Relaxed crystal structures

BiSnTe2 (R-3m), relaxed in r2SCAN+rVV10:
{"group": "R-3m", "cell": {"a": 4.292, "c": 24.004}, "sites": [["Sn", "3a", 0, 0, 0], ["Bi", "3b", 0, 0, 0.5], ["Te", "6c", 0, 0, 0.2521]]}

SnIrTe (P213), relaxed in r2SCAN+rVV10:
{"group": "P2_13", "cell": {"a": 6.451}, "sites": [["Ir", "4a", -0.0059, -0.0059, -0.0059], ["Sn", "4a", 0.6333, 0.6333, 0.6333], ["Te", "4a", 0.3736, 0.3736, 0.3736]]}

AuSnTe (P213), relaxed in r2SCAN+rVV10:
{"group": "P2_13", "cell": {"a": 6.768}, "sites": [["Au", "4a", 0.009, 0.009, 0.009], ["Sn", "4a", 0.6214, 0.6214, 0.6214], ["Te", "4a", 0.3719, 0.3719, 0.3719]]}

Bi4Sn3Te4 (R-3m), relaxed in r2SCAN+rVV10:
{"group": "R-3m", "cell": {"a": 4.382, "c": 65.491}, "sites": [["Sn", "3a", 0, 0, 0], ["Te", "6c", 0, 0, 0.3606], ["Sn", "6c", 0, 0, 0.7243], ["Te", "6c", 0, 0, 0.0826], ["Bi", "6c", 0, 0, 0.4545], ["Bi", "6c", 0, 0, 0.8137]]}

Bi2Sn2Te3 (R-3m), relaxed in r2SCAN+rVV10:
{"group": "R-3m", "cell": {"a": 4.337, "c": 41.946}, "sites": [["Te", "3a", 0, 0, 0], ["Sn", "6c", 0, 0, 0.7123], ["Te", "6c", 0, 0, 0.4188], ["Bi", "6c", 0, 0, 0.1462]]}

Bi2Sb2Te3 (R-3m), relaxed in r2SCAN+rVV10:
{"group": "R-3m", "cell": {"a": 4.372, "c": 42.358}, "sites": [["Te", "3a", 0, 0, 0], ["Sb", "6c", 0, 0, 0.7121], ["Te", "6c", 0, 0, 0.4181], ["Bi", "6c", 0, 0, 0.1468]]}

SnTaTe2 (P-6m2), relaxed in r2SCAN+rVV10:
{"group": "P-6m2", "cell": {"a": 3.616, "c": 9.907}, "sites": [["Sn", "1a", 0, 0, 0], ["Ta", "1d", "1/3", "2/3", 0.5], ["Te", "2g", 0, 0, 0.3168]]}

PdSnTe (P213), relaxed in r2SCAN+rVV10:
{"group": "P2_13", "cell": {"a": 6.539}, "sites": [["Pd", "4a", 0.0018, 0.0018, 0.0018], ["Sn", "4a", 0.6257, 0.6257, 0.6257], ["Te", "4a", 0.3696, 0.3696, 0.3696]]}

BiSnTe (P-3m1), relaxed in r2SCAN+rVV10:
{"group": "P-3m1", "cell": {"a": 4.506, "c": 22.059}, "sites": [["Sn", "1a", 0, 0, 0], ["Te", "2d", "1/3", "2/3", 0.0817], ["Sn", "2d", "1/3", "2/3", 0.8354], ["Te", "2c", 0, 0, 0.2442], ["Bi", "2d", "1/3", "2/3", 0.3354], ["Bi", "2d", "1/3", "2/3", 0.5839], ["Sn", "1b", 0, 0, 0.5]]}

BiSnTe (P-3m1), relaxed in r2SCAN:
{"group": "P-3m1", "cell": {"a": 4.536, "c": 22.175}, "sites": [["Bi", "1a", 0, 0, 0], ["Bi", "2d", "1/3", "2/3", 0.0853], ["Te", "2d", "1/3", "2/3", 0.8315], ["Sn", "2c", 0, 0, 0.257], ["Te", "2d", "1/3", "2/3", 0.3313], ["Sn", "2d", "1/3", "2/3", 0.5771], ["Bi", "1b", 0, 0, 0.5]]}

BiSnTe (Imm2), relaxed in r2SCAN:
{"group": "Imm2", "cell": {"a": 4.542, "b": 13.57, "c": 6.59}, "sites": [["Bi", "2a", 0, 0, 0.012], ["Bi", "2a", 0, 0, 0.4713], ["Sn", "4d", 0, 0.3391, 0.0042], ["Te", "4d", 0, 0.3363, 0.4521]]}

Bi6Sn4Te5 (P-3m1), relaxed in r2SCAN+rVV10:
{"group": "P-3m1", "cell": {"a": 4.411, "c": 29.595}, "sites": [["Te", "1a", 0, 0, 0], ["Sn", "2d", "1/3", "2/3", 0.0628], ["Te", "2d", "1/3", "2/3", 0.8788], ["Sn", "2c", 0, 0, 0.1898], ["Te", "2d", "1/3", "2/3", 0.2443], ["Bi", "2d", "1/3", "2/3", 0.6707], ["Bi", "2c", 0, 0, 0.3858], ["Bi", "2d", "1/3", "2/3", 0.4718]]}
